Relaxed crystal structures

RbSnClF2 (Cm), relaxed in rev-vdW-DF2:
{"group": "Cm", "cell": {"a": 6.675, "b": 6.644, "c": 5.898, "beta": 106.16}, "sites": [["Rb", "2a", 0, 0, 0], ["Sn", "2a", 0.4259, 0, 0.618], ["Cl", "2a", 0.5152, 0, 0.0936], ["F", "4b", 0.1634, 0.2754, 0.6963]]}

RbSnF3 (P21/m), relaxed in rev-vdW-DF2:
{"group": "P2_1/m", "cell": {"a": 4.456, "b": 6.176, "c": 7.961, "beta": 93.09}, "sites": [["Rb", "2e", 0.264, 0.25, 0.6269], ["Sn", "2e", 0.2118, 0.25, 0.1311], ["F", "2e", 0.7187, 0.25, 0.1903], ["F", "4f", 0.2307, 0.0155, 0.3152]]}

NaSnF3 (R-3), relaxed in rev-vdW-DF2:
{"group": "R-3", "cell": {"a": 5.496, "c": 22.31}, "sites": [["Na", "6c", 0, 0, 0.333], ["Sn", "6c", 0, 0, 0.1096], ["F", "18f", 0.3105, -0.0015, 0.0583]]}

CsSnF3 (R-3), relaxed in rev-vdW-DF2:
{"group": "R-3", "cell": {"a": 6.751, "c": 20.297}, "sites": [["Cs", "6c", 0, 0, 0.3419], ["Sn", "6c", 0, 0, 0.133], ["F", "18f", 0.2633, 0.0157, 0.077]]}

CsSnF3 (Cmcm), relaxed in rev-vdW-DF2:
{"group": "Cmcm", "cell": {"a": 4.536, "b": 15.703, "c": 6.679}, "sites": [["Cs", "4c", 0, 0.1732, 0.25], ["Sn", "4c", 0, 0.4377, 0.25], ["F", "4c", 0, 0.9168, 0.25], ["F", "8f", 0, 0.3439, 0.0352]]}

CsSnF3 (Pmmn), relaxed in rev-vdW-DF2:
{"group": "Pmmn", "origin": 2, "cell": {"a": 4.493, "b": 6.578, "c": 8.284}, "sites": [["Cs", "2a", 0.25, 0.25, 0.628], ["Sn", "2a", 0.25, 0.25, 0.1285], ["F", "2b", 0.25, 0.75, 0.8181], ["F", "4e", 0.25, 0.0284, 0.3045]]}

RbSnF3 (Pmn21), relaxed in rev-vdW-DF2:
{"group": "Pmn2_1", "cell": {"a": 6.332, "b": 5.157, "c": 6.241}, "sites": [["Rb", "2a", 0, 0.9909, 0.5], ["Sn", "2a", 0, 0.5649, 0.0233], ["F", "2a", 0, 0.1876, 0.9145], ["F", "4b", 0.267, 0.3595, 0.2721]]}

Rb2SnGeF6 (Pm), relaxed in rev-vdW-DF2:
{"group": "Pm", "cell": {"a": 4.642, "b": 5.949, "c": 7.762, "beta": 97.88}, "sites": [["Rb", "1a", 0.264, 0, 0.643], ["Rb", "1b", 0.6993, 0.5, 0.3544], ["Sn", "1a", 0.1276, 0, 0.128], ["Ge", "1b", 0.7629, 0.5, 0.8567], ["F", "1a", 0.6811, 0, 0.1799], ["F", "2c", 0.1941, 0.2377, 0.3221], ["F", "1b", 0.3568, 0.5, 0.8134], ["F", "2c", 0.7772, 0.274, 0.6898]]}

Cs2SnGeF6 (Pm), relaxed in rev-vdW-DF2:
{"group": "Pm", "cell": {"a": 4.904, "b": 6.33, "c": 7.908, "beta": 108.02}, "sites": [["Cs", "1a", 0.25, 0, 0.642], ["Cs", "1b", 0.5665, 0.5, 0.277], ["Sn", "1a", -0.0418, 0, 0.0892], ["Ge", "1b", 0.8218, 0.5, 0.8237], ["F", "1a", 0.5424, 0, 0.1153], ["F", "2c", 0.0753, 0.2245, 0.2859], ["F", "1b", 0.4377, 0.5, 0.817], ["F", "2c", 0.7589, 0.2887, 0.6506]]}

K2SnGeF6 (Pm), relaxed in rev-vdW-DF2:
{"group": "Pm", "cell": {"a": 4.472, "b": 5.747, "c": 7.538, "beta": 93.8}, "sites": [["K", "1a", 0.255, 0, 0.643], ["K", "1b", 0.733, 0.5, 0.3767], ["Sn", "1a", 0.1988, 0, 0.1406], ["Ge", "1b", 0.7337, 0.5, 0.8663], ["F", "1a", 0.7166, 0, 0.2053], ["F", "2c", 0.2284, 0.2464, 0.3391], ["F", "1b", 0.3161, 0.5, 0.816], ["F", "2c", 0.7655, 0.2653, 0.6954]]}

K2SnGeF6 (Pm), relaxed in r2SCAN+rVV10:
{"group": "Pm", "cell": {"a": 4.379, "b": 5.65, "c": 7.367, "beta": 91.99}, "sites": [["K", "1a", 0.255, 0, 0.643], ["K", "1b", 0.7521, 0.5, 0.3767], ["Sn", "1a", 0.2291, 0, 0.137], ["Ge", "1b", 0.7108, 0.5, 0.8703], ["F", "1a", 0.7447, 0, 0.2138], ["F", "2c", 0.2494, 0.2471, 0.3364], ["F", "1b", 0.2986, 0.5, 0.8039], ["F", "2c", 0.7636, 0.2651, 0.7002]]}

Na2SnGeF6 (Pm), relaxed in rev-vdW-DF2:
{"group": "Pm", "cell": {"a": 4.25, "b": 5.434, "c": 7.092, "beta": 91.19}, "sites": [["Na", "1a", 0.255, 0, 0.617], ["Na", "1b", 0.7638, 0.5, 0.3943], ["Sn", "1a", 0.2493, 0, 0.136], ["Ge", "1b", 0.7352, 0.5, 0.8595], ["F", "1a", 0.7544, 0, 0.224], ["F", "2c", 0.2581, 0.2578, 0.3502], ["F", "1b", 0.2951, 0.5, 0.8033], ["F", "2c", 0.7699, 0.2534, 0.6751]]}

K2SnGeF6 (R3), relaxed in rev-vdW-DF2:
{"group": "R3", "cell": {"a": 6.031, "c": 21.266}, "sites": [["K", "3a", 0, 0, 0.3272], ["K", "3a", 0, 0, 0.6693], ["Sn", "3a", 0, 0, 0.1206], ["Ge", "3a", 0, 0, 0.8832], ["F", "9b", 0.2748, -0.0143, 0.0659], ["F", "9b", 0.7462, 1.015, 0.931]]}

K2SnGeF6 (R3), relaxed in rev-vdW-DF2:
{"group": "R3", "cell": {"a": 6.788, "c": 14.466}, "sites": [["K", "3a", 0, 0, 0.265], ["K", "3a", 0, 0, 0.7655], ["Sn", "3a", 0, 0, 1.0108], ["Ge", "3a", 0, 0, 0.5027], ["F", "9b", 0.2402, 0.2422, 0.9211], ["F", "9b", 0.1048, 0.4411, 0.0911]]}
